Relaxed crystal structures

Ti3V3Ge2B (P-62m), relaxed in r2SCAN:
{"group": "P-62m", "cell": {"a": 6.604, "c": 3.317}, "sites": [["Ti", "3g", 0.6189, 0, 0.5], ["V", "3f", 0.2319, 0, 0], ["Ge", "2c", "1/3", "2/3", 0], ["B", "1b", 0, 0, 0.5]]}

Ti3V3Ge2B (P-62m), no spin, relaxed in r2SCAN:
{"group": "P-62m", "cell": {"a": 6.567, "c": 3.329}, "sites": [["Ti", "3g", 0.6196, 0, 0.5], ["V", "3f", 0.2305, 0, 0], ["Ge", "2c", "1/3", "2/3", 0], ["B", "1b", 0, 0, 0.5]]}

Ti5VGe2B (Amm2), relaxed in r2SCAN:
{"group": "Amm2", "cell": {"a": 3.354, "b": 11.617, "c": 6.726}, "sites": [["V", "2a", 0, 0, 0.227], ["Ti", "4d", 0, 0.1171, 0.877], ["Ti", "2b", 0.5, 0, 0.5956], ["Ti", "4e", 0.5, 0.3081, 0.6911], ["Ge", "4d", 0, 0.3338, -0.0074], ["B", "2b", 0.5, 0, 0.0067]]}

VCr2Ge (P42/mmc), relaxed in r2SCAN:
{"group": "P4_2/mmc", "cell": {"a": 4.677, "c": 4.654}, "sites": [["V", "2e", 0, 0, 0.25], ["Cr", "4k", 0.251, 0.5, 0.5], ["Ge", "2c", 0, 0.5, 0]]}

Sc3Be3Ge2Si (P-6m2), relaxed in r2SCAN:
{"group": "P-6m2", "cell": {"a": 3.787, "c": 11.169}, "sites": [["Sc", "1b", 0, 0, 0.5], ["Sc", "2g", 0, 0, 0.1644], ["Si", "1c", "1/3", "2/3", 0], ["Be", "1e", "2/3", "1/3", 0], ["Be", "2h", "1/3", "2/3", 0.3403], ["Ge", "2i", "2/3", "1/3", 0.3292]]}

Sc2BeGeSi (Cmmm), relaxed in r2SCAN:
{"group": "Cmmm", "cell": {"a": 9.053, "b": 9.008, "c": 4.083}, "sites": [["Sc", "4h", 0.3283, 0, 0.5], ["Sc", "4j", 0, 0.176, 0.5], ["Be", "4e", 0.25, 0.25, 0], ["Ge", "4g", 0.1352, 0, 0], ["Si", "4i", 0, 0.3697, 0]]}

Sc3Be4Ge2 (P-3m1), relaxed in r2SCAN:
{"group": "P-3m1", "cell": {"a": 3.867, "c": 10.297}, "sites": [["Sc", "1b", 0, 0, 0.5], ["Sc", "2c", 0, 0, 0.151], ["Be", "2d", "1/3", "2/3", -0.0085], ["Be", "2d", "1/3", "2/3", 0.6913], ["Ge", "2d", "1/3", "2/3", 0.329]]}
